Relaxed surfaces of Ag3PO4 (P-43n)

Miller indices refer to the conventional cell with roughly a = 6.0 Å. A slab's termination, or an adsorbate's site, needn't be the most stable one. Unless it was free, the lattice is the bulk crystal's, which may come from another functional.

A (221) slab (36 Ag, 48 O and 12 P atoms), relaxed in r2SCAN with the first 40 atoms held:
96
Lattice="8.5111 0 0 4.2555 12.7666 0 0 0 27.8219" pbc="T T F"
Ag 2.128 0.709 11.606
O 8.511 3.259 11.595
O 7.244 7.667 11.809
O 9.778 7.667 11.809
Ag 7.447 5.319 12.108
P 8.511 8.511 12.108
Ag 9.575 11.703 12.108
O 4.256 12.615 12.215
Ag 2.128 3.546 12.609
O 4.256 6.096 12.598
O 5.522 10.504 12.812
O 11.5 10.504 12.812
Ag 7.447 1.773 13.111
Ag 5.319 8.156 13.111
P 4.256 11.348 13.111
O 4.256 2.685 13.218
Ag 2.128 6.383 13.612
O 8.511 8.933 13.601
O 2.989 0.574 13.815
O 5.522 0.574 13.815
P 4.256 1.419 14.114
Ag 5.319 4.61 14.114
Ag 7.447 10.993 14.114
O 8.511 5.522 14.221
Ag 10.639 9.22 14.615
O 4.256 11.77 14.604
O 1.267 3.411 14.818
O 7.244 3.411 14.818
Ag 1.064 1.064 15.117
P 8.511 4.256 15.117
Ag 7.447 7.447 15.117
O 4.256 8.359 15.224
O 4.256 1.841 15.607
Ag 10.639 12.057 15.618
O 2.989 6.248 15.821
O 5.522 6.248 15.821
Ag 3.192 3.901 16.12
P 4.256 7.093 16.12
Ag 5.319 10.284 16.12
O 8.511 11.196 16.227
O 4.964 11.237 7.372
O 11.579 9.558 7.531
O 5.386 8.785 8.048
P 4.467 10.015 8.116
Ag 9.774 10.398 8.246
O 3.561 1.218 8.354
Ag 1.166 0.229 8.456
Ag 2.795 7.609 8.522
O 5.822 0.095 8.724
Ag 5.849 3.994 8.735
O 7.991 11.5 8.843
P 4.349 0.134 9.122
O 8.738 4.353 9.302
Ag 3.306 3.023 9.424
O 4.26 10.391 9.646
O 1.145 2.012 9.749
O 7.169 2.407 9.655
Ag 6.237 8.047 9.858
P 8.525 3.027 10.05
Ag 11.641 12.591 10.208
Ag 9.554 6.05 10.322
O 3.878 7.019 10.304
Ag 6.442 10.822 10.414
O 4.212 0.43 10.671
O 5.643 5.243 10.662
Ag 11.059 9.442 10.69
O 3.177 4.651 10.812
P 4.249 5.754 11.076
Ag 5.48 2.39 11.209
O 8.538 9.765 11.228
O 8.595 4.706 16.637
Ag 6.157 1.766 16.837
Ag 9.45 6.827 16.947
O 9.662 9.036 16.979
O 7.157 9.242 17.109
O 5.299 12.436 17.052
Ag 3.151 0.618 17.234
P 8.489 10.037 17.252
Ag 6.645 4.479 17.576
O 4.256 7.565 17.625
O 4.744 3.587 17.834
Ag 1.132 2.998 17.937
Ag 3.301 9.63 17.916
O 11.514 11.786 17.935
O 7.981 1.407 17.995
Ag 6.772 7.225 17.98
P 4.245 12.72 18.168
O 8.623 10.592 18.696
O 2.899 2.292 18.928
Ag 4.273 5.941 19.015
Ag 9.509 12.715 19.048
P 4.244 2.994 19.238
Ag 6.789 11.582 19.325
O 4.873 12.461 19.532
O 5.255 1.974 19.745
O 4.09 4.211 20.165
